Relaxed structures from a DFT study of these cases:
- tricarbonyl(2,3-dimethylbutadiene)ruthenium adsorbed on a full inhibitor layer of ethanol (bound by EtOH → C2H5O* + ½ H2; 6.7 per nm²) on bare TiN(100)
- the reaction Ru(dmbd)(CO)3 → Ru(dmbd)(CO)2* + CO* (Ru(dmbd)(CO)3 = tricarbonyl(2,3-dimethylbutadiene)ruthenium) at a full inhibitor layer of ethanol (bound by EtOH → C2H5O* + ½ H2; 6.7 per nm²) on bare TiN(100)
- the reaction Ru(dmbd)(CO)3 → Ru(CO)3* + dmbd* (Ru(dmbd)(CO)3 = tricarbonyl(2,3-dimethylbutadiene)ruthenium) at a full inhibitor layer of ethanol (bound by EtOH → C2H5O* + ½ H2; 6.7 per nm²) on bare TiN(100)
- the reaction [C2H5O]* + Ru(dmbd)(CO)3 → [C2H5O]Ru(dmbd)(CO)2* + CO (Ru(dmbd)(CO)3 = tricarbonyl(2,3-dimethylbutadiene)ruthenium) at a full inhibitor layer of ethanol (bound by EtOH → C2H5O* + ½ H2; 6.7 per nm²) on bare TiN(100)
- tricarbonyl(2,3-dimethylbutadiene)ruthenium adsorbed on a full inhibitor layer of ethanol (bound by EtOH → C2H5O* + ½ H2; 6.7 per nm²), less one molecule per cell, on bare TiN(100)
- the reaction Ru(dmbd)(CO)3 → Ru(dmbd)(CO)2* + CO* (Ru(dmbd)(CO)3 = tricarbonyl(2,3-dimethylbutadiene)ruthenium) at a full inhibitor layer of ethanol (bound by EtOH → C2H5O* + ½ H2; 6.7 per nm²), less one molecule per cell, on bare TiN(100)
- the reaction Ru(dmbd)(CO)3 → Ru(CO)3* + dmbd* (Ru(dmbd)(CO)3 = tricarbonyl(2,3-dimethylbutadiene)ruthenium) at a full inhibitor layer of ethanol (bound by EtOH → C2H5O* + ½ H2; 6.7 per nm²), less one molecule per cell, on bare TiN(100)
- the reaction [C2H5O]* + Ru(dmbd)(CO)3 → [C2H5O]Ru(dmbd)(CO)2* + CO (Ru(dmbd)(CO)3 = tricarbonyl(2,3-dimethylbutadiene)ruthenium) at a full inhibitor layer of ethanol (bound by EtOH → C2H5O* + ½ H2; 6.7 per nm²), less one molecule per cell, on bare TiN(100)

They can include metastable forms and reference structures, such as a clean host or a free molecule. Learned potentials proposed many of the starting structures, and made any amorphous part.

A slab (C33H70N80O15RuTi80), relaxed in r2SCAN+rVV10 with the first 80 atoms held:
279
Lattice="13.3585 0 0 0 13.3585 0 0 0 32.5" pbc="T T F"
N 0 0 6
N 6.679 0 6
Ti 4.676 0.668 6
Ti 11.355 0.668 6
N 2.672 1.336 6
N 9.351 1.336 6
Ti 0.668 2.004 6
Ti 7.347 2.004 6
N 5.343 2.672 6
N 12.023 2.672 6
Ti 3.34 3.34 6
Ti 10.019 3.34 6
N 1.336 4.008 6
N 8.015 4.008 6
Ti 6.011 4.676 6
Ti 12.691 4.676 6
N 4.008 5.343 6
N 10.687 5.343 6
Ti 2.004 6.011 6
Ti 8.683 6.011 6
N 0 6.679 6
N 6.679 6.679 6
Ti 4.676 7.347 6
Ti 11.355 7.347 6
N 2.672 8.015 6
N 9.351 8.015 6
Ti 0.668 8.683 6
Ti 7.347 8.683 6
N 5.343 9.351 6
N 12.023 9.351 6
Ti 3.34 10.019 6
Ti 10.019 10.019 6
N 1.336 10.687 6
N 8.015 10.687 6
Ti 6.011 11.355 6
Ti 12.691 11.355 6
N 4.008 12.023 6
N 10.687 12.023 6
Ti 2.004 12.691 6
Ti 8.683 12.691 6
Ti 0 0 8.112
Ti 6.679 0 8.112
N 4.676 0.668 8.112
N 11.355 0.668 8.112
Ti 2.672 1.336 8.112
Ti 9.351 1.336 8.112
N 0.668 2.004 8.112
N 7.347 2.004 8.112
Ti 5.343 2.672 8.112
Ti 12.023 2.672 8.112
N 3.34 3.34 8.112
N 10.019 3.34 8.112
Ti 1.336 4.008 8.112
Ti 8.015 4.008 8.112
N 6.011 4.676 8.112
N 12.691 4.676 8.112
Ti 4.008 5.343 8.112
Ti 10.687 5.343 8.112
N 2.004 6.011 8.112
N 8.683 6.011 8.112
Ti 0 6.679 8.112
Ti 6.679 6.679 8.112
N 4.676 7.347 8.112
N 11.355 7.347 8.112
Ti 2.672 8.015 8.112
Ti 9.351 8.015 8.112
N 0.668 8.683 8.112
N 7.347 8.683 8.112
Ti 5.343 9.351 8.112
Ti 12.023 9.351 8.112
N 3.34 10.019 8.112
N 10.019 10.019 8.112
Ti 1.336 10.687 8.112
Ti 8.015 10.687 8.112
N 6.011 11.355 8.112
N 12.691 11.355 8.112
Ti 4.008 12.023 8.112
Ti 10.687 12.023 8.112
N 2.004 12.691 8.112
N 8.683 12.691 8.112
Ti 4.671 0.643 10.222
Ti 11.349 0.678 10.22
N 9.347 1.333 10.243
Ti 0.667 2.007 10.215
Ti 7.346 2.002 10.232
N 5.347 2.673 10.245
Ti 3.344 3.329 10.223
Ti 10.026 3.367 10.221
N 1.334 4.02 10.235
Ti 12.653 4.647 10.212
Ti 6.02 4.711 10.224
Ti 2.042 6.039 10.216
Ti 8.675 5.976 10.223
N 0.003 6.668 10.234
Ti 4.67 7.318 10.221
Ti 11.351 7.359 10.223
N 9.349 8.013 10.246
Ti 0.669 8.683 10.216
Ti 7.35 8.684 10.227
N 5.347 9.352 10.242
Ti 3.342 10.007 10.218
Ti 10.025 10.046 10.222
N 1.333 10.699 10.233
Ti 12.65 11.325 10.211
Ti 6.022 11.391 10.223
Ti 8.674 12.65 10.226
Ti 2.043 12.719 10.209
N 0.002 13.347 10.232
N 6.683 0.006 10.264
N 2.675 1.342 10.256
N 12.019 2.666 10.257
N 8.013 4.001 10.263
N 4.011 5.336 10.267
N 10.684 5.351 10.264
N 6.683 6.686 10.262
N 2.675 8.02 10.255
N 12.019 9.345 10.258
N 8.013 10.679 10.268
N 4.012 12.016 10.263
N 10.682 12.028 10.265
Ti 13.356 0.014 12.199
Ti 9.354 1.34 12.211
Ti 5.341 2.668 12.217
Ti 1.332 3.992 12.21
Ti 0 6.699 12.203
Ti 9.357 8.018 12.217
Ti 5.339 9.35 12.209
Ti 1.339 10.672 12.202
N 4.671 0.682 12.317
N 11.361 0.674 12.294
N 0.665 2.002 12.292
N 7.347 2 12.31
N 3.331 3.329 12.307
N 10.025 3.324 12.309
N 6.019 4.667 12.305
N 12.705 4.675 12.305
N 1.989 6.012 12.326
N 8.682 6.022 12.307
N 4.673 7.362 12.314
N 11.364 7.359 12.314
N 0.67 8.683 12.296
N 7.347 8.685 12.299
N 3.333 10.008 12.304
N 10.027 10.005 12.323
N 6.01 11.343 12.297
N 12.706 11.358 12.307
N 1.985 12.691 12.308
N 8.68 12.698 12.308
Ti 10.709 5.33 12.533
Ti 3.991 5.352 12.533
Ti 3.991 12.034 12.522
Ti 10.698 12.015 12.543
Ti 2.664 1.345 12.563
Ti 12.032 2.663 12.589
Ti 8.005 4.009 12.57
Ti 6.694 6.685 12.578
Ti 2.67 8.025 12.572
Ti 12.03 9.349 12.571
Ti 8.002 10.672 12.614
Ti 6.692 13.353 12.585
O 3.971 11.864 14.339
O 6.643 0.091 14.393
O 2.501 1.295 14.384
O 12.091 2.648 14.386
O 8.048 3.896 14.376
O 4.022 5.156 14.355
O 10.726 5.486 14.355
O 6.673 6.801 14.378
O 2.556 7.993 14.395
O 12.221 9.433 14.392
O 7.965 10.638 14.388
O 10.706 12.214 14.36
H 10.626 0.873 14.716
H 4.449 3.174 14.654
H 10.345 7.463 14.739
H 4.247 9.871 14.739
H 0.016 4.912 14.931
H 0.802 9.856 14.91
H 0.607 0.771 14.974
H 1.171 3.544 15.042
H 13.018 11.23 14.953
H 1.835 12.837 15.037
C 4.637 4.159 15.124
H 5.721 4.332 15.133
H 1.976 6.16 15.07
H 0.729 7.435 15.144
C 1.662 0.546 15.225
H 4.878 0.701 15.224
H 6.194 1.895 15.238
H 8.436 2.05 15.161
H 9.779 3.211 15.2
C 10.188 6.469 15.197
C 13.13 10.16 15.178
C 4.415 10.859 15.201
H 9.187 13.302 15.189
C 10.286 13.286 15.164
C 8.696 3.106 15.336
H 9.105 6.305 15.289
C 1.804 7.218 15.293
H 4.944 7.431 15.255
H 6.299 8.583 15.302
C 5.957 0.829 15.373
C 6.029 7.518 15.396
H 5.494 10.984 15.358
C 0.319 4.046 15.52
C 12.503 3.098 15.642
H 10.125 9.813 15.617
C 8.163 10.672 15.766
H 8.835 8.647 15.972
H 11.663 3.613 16.124
H 8.458 11.683 16.061
C 9.203 9.654 16.177
H 12.761 2.23 16.261
H 7.208 10.462 16.265
H 2.585 10.848 16.326
H 11.947 6.608 16.43
H 3.004 3.898 16.505
C 4.073 4.111 16.531
H 0.646 4.396 16.502
C 3.659 10.906 16.514
H 11.95 13.155 16.521
C 10.871 6.456 16.551
C 10.858 13.179 16.563
C 1.926 0.863 16.683
C 8.29 3.509 16.74
C 2.195 7.506 16.729
C 12.899 9.924 16.658
C 6.367 0.393 16.766
H 6.253 5.925 16.826
C 6.435 6.998 16.762
H 7.437 0.547 16.925
H 2.972 0.666 16.925
H 1.717 1.911 16.904
H 7.218 3.366 16.893
H 8.521 4.561 16.916
H 3.254 7.285 16.877
H 12.963 8.862 16.899
H 11.914 10.287 16.949
H 6.148 12.693 16.923
H 4.225 5.063 17.043
H 7.495 7.173 16.956
H 2.018 8.551 16.983
H 4.564 3.323 17.109
H 10.711 5.502 17.058
H 3.935 10.053 17.138
H 3.866 11.829 17.058
H 10.514 12.271 17.062
H 10.552 0.677 17.167
H 10.482 7.255 17.186
H 9.418 9.733 17.247
H 0.291 10.46 17.247
H 1.303 0.239 17.329
H 1.613 6.88 17.411
H 5.824 0.97 17.52
H 8.824 2.905 17.479
H 5.861 7.5 17.545
H 5.86 10.07 18.092
H 7.515 9.573 18.645
C 6.519 9.887 18.932
O 8.765 13.173 19.25
H 3.912 9.415 19.334
O 4.123 12.834 19.628
C 7.953 12.521 19.728
H 4.429 7.82 19.866
C 5.074 12.301 19.984
C 4.475 8.888 20.104
C 5.906 9.337 20.113
H 8.657 9.513 20.262
Ru 6.653 11.38 20.539
H 3.975 9.038 21.06
C 8.067 9.793 21.126
C 6.728 9.289 21.275
H 8.644 9.9 22.038
C 6.625 12.176 22.277
C 6.233 8.796 22.602
H 6.343 7.709 22.652
H 5.186 9.034 22.781
O 6.626 12.618 23.334
H 6.826 9.222 23.411

A slab (C33H70N80O15RuTi80), relaxed in r2SCAN+rVV10 with the first 80 atoms held:
279
Lattice="13.3585 0 0 0 13.3585 0 0 0 32.5" pbc="T T F"
N 0 0 6
N 6.679 0 6
Ti 4.676 0.668 6
Ti 11.355 0.668 6
N 2.672 1.336 6
N 9.351 1.336 6
Ti 0.668 2.004 6
Ti 7.347 2.004 6
N 5.343 2.672 6
N 12.023 2.672 6
Ti 3.34 3.34 6
Ti 10.019 3.34 6
N 1.336 4.008 6
N 8.015 4.008 6
Ti 6.011 4.676 6
Ti 12.691 4.676 6
N 4.008 5.343 6
N 10.687 5.343 6
Ti 2.004 6.011 6
Ti 8.683 6.011 6
N 0 6.679 6
N 6.679 6.679 6
Ti 4.676 7.347 6
Ti 11.355 7.347 6
N 2.672 8.015 6
N 9.351 8.015 6
Ti 0.668 8.683 6
Ti 7.347 8.683 6
N 5.343 9.351 6
N 12.023 9.351 6
Ti 3.34 10.019 6
Ti 10.019 10.019 6
N 1.336 10.687 6
N 8.015 10.687 6
Ti 6.011 11.355 6
Ti 12.691 11.355 6
N 4.008 12.023 6
N 10.687 12.023 6
Ti 2.004 12.691 6
Ti 8.683 12.691 6
Ti 0 0 8.112
Ti 6.679 0 8.112
N 4.676 0.668 8.112
N 11.355 0.668 8.112
Ti 2.672 1.336 8.112
Ti 9.351 1.336 8.112
N 0.668 2.004 8.112
N 7.347 2.004 8.112
Ti 5.343 2.672 8.112
Ti 12.023 2.672 8.112
N 3.34 3.34 8.112
N 10.019 3.34 8.112
Ti 1.336 4.008 8.112
Ti 8.015 4.008 8.112
N 6.011 4.676 8.112
N 12.691 4.676 8.112
Ti 4.008 5.343 8.112
Ti 10.687 5.343 8.112
N 2.004 6.011 8.112
N 8.683 6.011 8.112
Ti 0 6.679 8.112
Ti 6.679 6.679 8.112
N 4.676 7.347 8.112
N 11.355 7.347 8.112
Ti 2.672 8.015 8.112
Ti 9.351 8.015 8.112
N 0.668 8.683 8.112
N 7.347 8.683 8.112
Ti 5.343 9.351 8.112
Ti 12.023 9.351 8.112
N 3.34 10.019 8.112
N 10.019 10.019 8.112
Ti 1.336 10.687 8.112
Ti 8.015 10.687 8.112
N 6.011 11.355 8.112
N 12.691 11.355 8.112
Ti 4.008 12.023 8.112
Ti 10.687 12.023 8.112
N 2.004 12.691 8.112
N 8.683 12.691 8.112
Ti 4.67 0.642 10.222
Ti 11.351 0.681 10.219
N 9.348 1.334 10.242
Ti 0.666 2.006 10.218
Ti 7.347 2.004 10.23
N 5.346 2.674 10.245
Ti 3.341 3.33 10.224
Ti 10.027 3.366 10.223
N 1.333 4.02 10.237
Ti 12.652 4.645 10.214
Ti 6.018 4.713 10.223
Ti 2.042 6.039 10.217
Ti 8.675 5.976 10.222
N 0.003 6.668 10.235
Ti 4.669 7.32 10.222
Ti 11.352 7.358 10.222
N 9.349 8.013 10.244
Ti 0.669 8.683 10.216
Ti 7.348 8.682 10.229
N 5.347 9.353 10.244
Ti 3.344 10.008 10.22
Ti 10.025 10.044 10.221
N 1.334 10.699 10.233
Ti 12.652 11.325 10.21
Ti 6.02 11.392 10.222
Ti 2.044 12.719 10.211
Ti 8.674 12.654 10.222
N 0.003 13.347 10.234
N 6.682 0.007 10.263
N 2.674 1.342 10.257
N 12.019 2.666 10.256
N 8.013 4.001 10.262
N 4.01 5.337 10.267
N 10.684 5.35 10.265
N 6.682 6.686 10.263
N 2.675 8.02 10.255
N 12.02 9.345 10.256
N 8.012 10.68 10.262
N 4.012 12.016 10.265
N 10.683 12.029 10.263
Ti 13.356 0.015 12.201
Ti 9.355 1.337 12.214
Ti 5.34 2.671 12.215
Ti 1.33 3.991 12.213
Ti 0.001 6.699 12.203
Ti 9.356 8.016 12.214
Ti 5.342 9.349 12.212
Ti 1.338 10.673 12.203
N 4.668 0.685 12.315
N 11.362 0.674 12.293
N 0.664 2.002 12.296
N 7.347 2.004 12.306
N 3.332 3.33 12.31
N 10.026 3.324 12.311
N 6.015 4.668 12.305
N 12.702 4.672 12.309
N 1.987 6.014 12.326
N 8.681 6.022 12.306
N 4.671 7.364 12.314
N 11.363 7.357 12.31
N 0.67 8.683 12.296
N 7.348 8.683 12.305
N 3.335 10.01 12.305
N 10.027 10.003 12.314
N 6.016 11.344 12.307
N 12.707 11.356 12.314
N 1.988 12.689 12.314
N 8.676 12.7 12.304
Ti 10.71 5.33 12.536
Ti 3.988 5.353 12.538
Ti 3.99 12.03 12.535
Ti 10.706 12.009 12.521
Ti 6.69 0.003 12.577
Ti 2.667 1.344 12.566
Ti 12.028 2.658 12.607
Ti 8.004 4.009 12.567
Ti 6.691 6.683 12.58
Ti 2.67 8.029 12.575
Ti 12.03 9.344 12.572
Ti 8.003 10.686 12.575
O 10.69 12.196 14.343
O 6.641 0.11 14.379
O 2.508 1.293 14.387
O 12.083 2.635 14.403
O 8.042 3.904 14.37
O 4.008 5.171 14.356
O 10.719 5.496 14.357
O 6.657 6.795 14.38
O 2.55 8.015 14.393
O 12.188 9.412 14.389
O 8.054 10.573 14.379
O 3.992 11.858 14.351
H 10.195 0.81 14.612
H 4.396 3.199 14.742
H 10.322 7.472 14.726
H 4.334 9.888 14.793
H -0.001 4.933 14.91
H 0.611 0.78 14.975
H 1.161 3.572 15.043
H 12.877 11.23 15.02
H 5.704 4.349 15.142
H 1.98 6.206 15.138
H 0.712 7.462 15.119
H 0.704 9.894 15.071
H 1.837 12.845 15.066
C 10.096 13.192 15.125
C 1.664 0.558 15.234
H 6.137 1.898 15.23
H 8.406 2.07 15.187
H 9.759 3.218 15.222
C 4.617 4.197 15.163
H 9.069 6.311 15.243
C 10.153 6.48 15.182
H 6.198 8.596 15.23
H 8.476 8.755 15.209
H 9.812 9.928 15.195
C 4.552 10.892 15.198
H 5.643 11.027 15.22
H 9.025 12.976 15.232
H 4.889 0.635 15.284
C 8.674 3.125 15.348
C 1.785 7.27 15.307
H 4.927 7.357 15.301
C 8.731 9.817 15.348
C 13.005 10.163 15.25
C 5.966 0.821 15.381
C 6.008 7.523 15.389
C 0.303 4.075 15.51
C 12.494 3.122 15.649
H 11.65 3.64 16.121
H 11.847 0.162 16.332
H 12.758 2.273 16.291
H 0.625 4.439 16.49
H 11.871 6.639 16.468
H 2.875 10.855 16.549
C 10.784 13.308 16.47
H 3.013 4.048 16.596
C 4.086 4.24 16.582
C 10.794 6.479 16.556
C 3.959 10.984 16.591
C 1.92 0.901 16.688
C 8.255 3.554 16.739
C 2.133 7.638 16.735
C 12.642 9.905 16.699
C 8.341 10.263 16.745
C 6.466 0.419 16.756
C 6.51 7.111 16.76
H 2.96 0.687 16.943
H 7.516 0.695 16.88
H 1.731 1.958 16.883
H 7.182 3.42 16.886
H 8.494 4.606 16.904
H 6.377 6.039 16.908
H 7.572 7.34 16.874
H 3.191 7.444 16.924
H 1.936 8.693 16.929
H 7.272 10.118 16.918
H 11.595 10.165 16.87
H 8.569 11.321 16.878
H 6.375 12.698 16.891
H 4.268 5.217 17.034
H 12.783 8.855 16.958
H 4.172 11.956 17.04
H 10.69 12.376 17.03
H 10.344 0.758 17.061
H 10.626 5.53 17.069
H 4.579 3.48 17.195
H 10.378 7.283 17.169
H 4.372 10.202 17.234
H 1.275 0.305 17.339
H 1.543 7.04 17.435
H 13.263 10.515 17.361
H 5.887 0.925 17.533
H 8.779 2.957 17.49
H 5.96 7.643 17.541
H 8.892 9.692 17.497
H 8.389 12.932 18.624
O 11.274 2.753 19.03
H 10 12.581 19.388
C 8.992 12.952 19.524
O 6.553 2.674 19.574
C 10.446 2.29 19.673
H 6.376 12.642 19.826
C 7.523 2.224 19.989
Ru 9.1 1.438 20.734
H 6.764 11.253 20.834
C 6.849 12.342 20.762
C 8.298 12.728 20.76
H 11.04 12.871 21.04
H 6.29 12.776 21.589
C 10.414 0.007 21.772
C 9.048 12.949 21.952
C 9.088 2.638 22.218
H 10.943 0.317 22.666
O 9.1 3.331 23.131
C 8.457 12.804 23.322
H 7.405 13.078 23.362
H 8.545 11.763 23.649
H 9.002 0.059 24.04

A slab (C24H60N80O12Ti80), relaxed in r2SCAN+rVV10 with the first 80 atoms held:
256
Lattice="13.3585 0 0 0 13.3585 0 0 0 25" pbc="T T F"
N 0 0 6
N 6.679 0 6
Ti 4.676 0.668 6
Ti 11.355 0.668 6
N 2.672 1.336 6
N 9.351 1.336 6
Ti 0.668 2.004 6
Ti 7.347 2.004 6
N 5.343 2.672 6
N 12.023 2.672 6
Ti 3.34 3.34 6
Ti 10.019 3.34 6
N 1.336 4.008 6
N 8.015 4.008 6
Ti 6.011 4.676 6
Ti 12.691 4.676 6
N 4.008 5.343 6
N 10.687 5.343 6
Ti 2.004 6.011 6
Ti 8.683 6.011 6
N 0 6.679 6
N 6.679 6.679 6
Ti 4.676 7.347 6
Ti 11.355 7.347 6
N 2.672 8.015 6
N 9.351 8.015 6
Ti 0.668 8.683 6
Ti 7.347 8.683 6
N 5.343 9.351 6
N 12.023 9.351 6
Ti 3.34 10.019 6
Ti 10.019 10.019 6
N 1.336 10.687 6
N 8.015 10.687 6
Ti 6.011 11.355 6
Ti 12.691 11.355 6
N 4.008 12.023 6
N 10.687 12.023 6
Ti 2.004 12.691 6
Ti 8.683 12.691 6
Ti 0 0 8.112
Ti 6.679 0 8.112
N 4.676 0.668 8.112
N 11.355 0.668 8.112
Ti 2.672 1.336 8.112
Ti 9.351 1.336 8.112
N 0.668 2.004 8.112
N 7.347 2.004 8.112
Ti 5.343 2.672 8.112
Ti 12.023 2.672 8.112
N 3.34 3.34 8.112
N 10.019 3.34 8.112
Ti 1.336 4.008 8.112
Ti 8.015 4.008 8.112
N 6.011 4.676 8.112
N 12.691 4.676 8.112
Ti 4.008 5.343 8.112
Ti 10.687 5.343 8.112
N 2.004 6.011 8.112
N 8.683 6.011 8.112
Ti 0 6.679 8.112
Ti 6.679 6.679 8.112
N 4.676 7.347 8.112
N 11.355 7.347 8.112
Ti 2.672 8.015 8.112
Ti 9.351 8.015 8.112
N 0.668 8.683 8.112
N 7.347 8.683 8.112
Ti 5.343 9.351 8.112
Ti 12.023 9.351 8.112
N 3.34 10.019 8.112
N 10.019 10.019 8.112
Ti 1.336 10.687 8.112
Ti 8.015 10.687 8.112
N 6.011 11.355 8.112
N 12.691 11.355 8.112
Ti 4.008 12.023 8.112
Ti 10.687 12.023 8.112
N 2.004 12.691 8.112
N 8.683 12.691 8.112
Ti 4.671 0.642 10.222
Ti 11.35 0.68 10.219
N 9.348 1.334 10.243
Ti 0.667 2.006 10.218
Ti 7.347 2.004 10.231
N 5.346 2.674 10.245
Ti 3.341 3.329 10.223
Ti 10.026 3.366 10.223
N 1.333 4.02 10.236
Ti 12.652 4.645 10.214
Ti 6.019 4.713 10.223
Ti 2.042 6.039 10.217
Ti 8.675 5.975 10.223
N 0.003 6.668 10.234
Ti 4.669 7.32 10.222
Ti 11.351 7.358 10.221
N 9.349 8.013 10.244
Ti 0.669 8.683 10.216
Ti 7.348 8.683 10.23
N 5.347 9.353 10.244
Ti 3.344 10.008 10.22
Ti 10.025 10.044 10.221
N 1.334 10.699 10.233
Ti 12.652 11.325 10.211
Ti 6.02 11.392 10.222
Ti 2.044 12.719 10.211
Ti 8.673 12.654 10.223
N 0.003 13.347 10.234
N 6.682 0.007 10.263
N 2.674 1.342 10.256
N 12.019 2.666 10.257
N 8.013 4.001 10.263
N 4.01 5.336 10.267
N 10.683 5.35 10.265
N 6.682 6.686 10.263
N 2.675 8.02 10.255
N 12.02 9.345 10.256
N 8.013 10.68 10.262
N 4.012 12.016 10.265
N 10.683 12.029 10.264
Ti 13.356 0.015 12.201
Ti 9.355 1.336 12.214
Ti 5.34 2.671 12.215
Ti 1.329 3.991 12.212
Ti 0.001 6.699 12.203
Ti 9.356 8.016 12.214
Ti 5.342 9.349 12.213
Ti 1.338 10.673 12.202
N 4.669 0.685 12.315
N 11.362 0.674 12.294
N 0.664 2.002 12.295
N 7.347 2.004 12.306
N 3.331 3.329 12.309
N 10.025 3.324 12.312
N 6.016 4.667 12.306
N 12.702 4.673 12.308
N 1.987 6.013 12.326
N 8.68 6.021 12.307
N 4.671 7.364 12.314
N 11.364 7.357 12.309
N 0.67 8.683 12.295
N 7.348 8.684 12.305
N 3.335 10.011 12.304
N 10.026 10.003 12.314
N 6.016 11.345 12.308
N 12.707 11.356 12.314
N 1.988 12.689 12.313
N 8.677 12.701 12.305
Ti 10.71 5.33 12.533
Ti 3.987 5.353 12.536
Ti 3.99 12.03 12.535
Ti 10.706 12.009 12.526
Ti 6.69 0.004 12.585
Ti 2.667 1.344 12.565
Ti 12.027 2.658 12.602
Ti 8.005 4.007 12.574
Ti 6.691 6.682 12.579
Ti 2.671 8.029 12.574
Ti 12.03 9.344 12.572
Ti 8.003 10.687 12.577
O 3.994 11.858 14.35
O 10.691 12.198 14.347
O 6.641 0.114 14.384
O 2.509 1.293 14.385
O 12.083 2.634 14.401
O 8.042 3.898 14.377
O 4.009 5.169 14.355
O 10.72 5.499 14.357
O 6.656 6.794 14.379
O 2.551 8.015 14.393
O 12.189 9.412 14.388
O 8.054 10.575 14.38
H 10.195 0.809 14.626
H 4.409 3.195 14.732
H 10.327 7.48 14.707
H 4.328 9.885 14.784
H 0.012 4.932 14.88
H 0.615 0.772 14.976
H 1.174 3.568 15.014
H 12.879 11.228 15.023
H 5.707 4.353 15.143
H 1.983 6.205 15.134
H 0.713 7.459 15.117
H 0.706 9.893 15.068
H 1.847 12.841 15.064
C 10.093 13.189 15.133
C 1.669 0.554 15.233
H 8.411 2.078 15.226
H 9.759 3.232 15.244
C 4.62 4.195 15.157
H 9.07 6.327 15.232
C 10.154 6.491 15.171
H 6.199 8.599 15.222
H 8.484 8.757 15.202
H 9.809 9.943 15.209
C 4.543 10.886 15.198
H 5.634 11.02 15.231
H 9.021 12.97 15.232
H 4.9 0.645 15.306
H 6.165 1.891 15.27
C 1.787 7.269 15.305
H 4.923 7.365 15.29
C 13.007 10.161 15.25
C 5.98 0.815 15.405
C 8.674 3.137 15.37
C 6.004 7.527 15.383
C 8.728 9.82 15.353
C 0.321 4.077 15.483
C 12.508 3.129 15.637
H 11.672 3.655 16.112
H 12.777 2.282 16.281
H 11.838 0.131 16.354
H 0.651 4.447 16.457
C 10.793 6.503 16.545
H 11.871 6.656 16.458
H 2.853 10.843 16.53
C 10.771 13.295 16.485
H 3.008 4.035 16.579
C 4.081 4.227 16.574
C 3.936 10.972 16.584
C 1.927 0.896 16.687
C 2.133 7.634 16.734
C 12.646 9.899 16.698
C 8.318 10.247 16.748
C 6.477 0.379 16.77
C 8.251 3.591 16.753
C 6.498 7.117 16.757
H 7.537 0.612 16.895
H 2.967 0.682 16.941
H 1.739 1.953 16.881
H 7.179 3.442 16.902
H 8.469 4.651 16.889
H 6.358 6.046 16.907
H 7.56 7.341 16.875
H 3.191 7.44 16.924
H 1.936 8.689 16.93
H 7.249 10.089 16.908
H 11.599 10.156 16.871
H 8.533 11.306 16.901
H 6.349 12.661 16.896
H 4.26 5.201 17.034
H 12.79 8.848 16.954
H 4.145 11.94 17.041
H 10.341 0.757 17.066
H 10.618 5.56 17.068
H 10.38 7.315 17.149
H 10.657 12.37 17.052
H 4.568 3.461 17.183
H 4.342 10.187 17.229
H 1.283 0.301 17.339
H 1.543 7.036 17.433
H 13.266 10.507 17.362
H 8.785 3.024 17.52
H 5.948 7.654 17.535
H 8.865 9.67 17.498
H 5.919 0.891 17.558
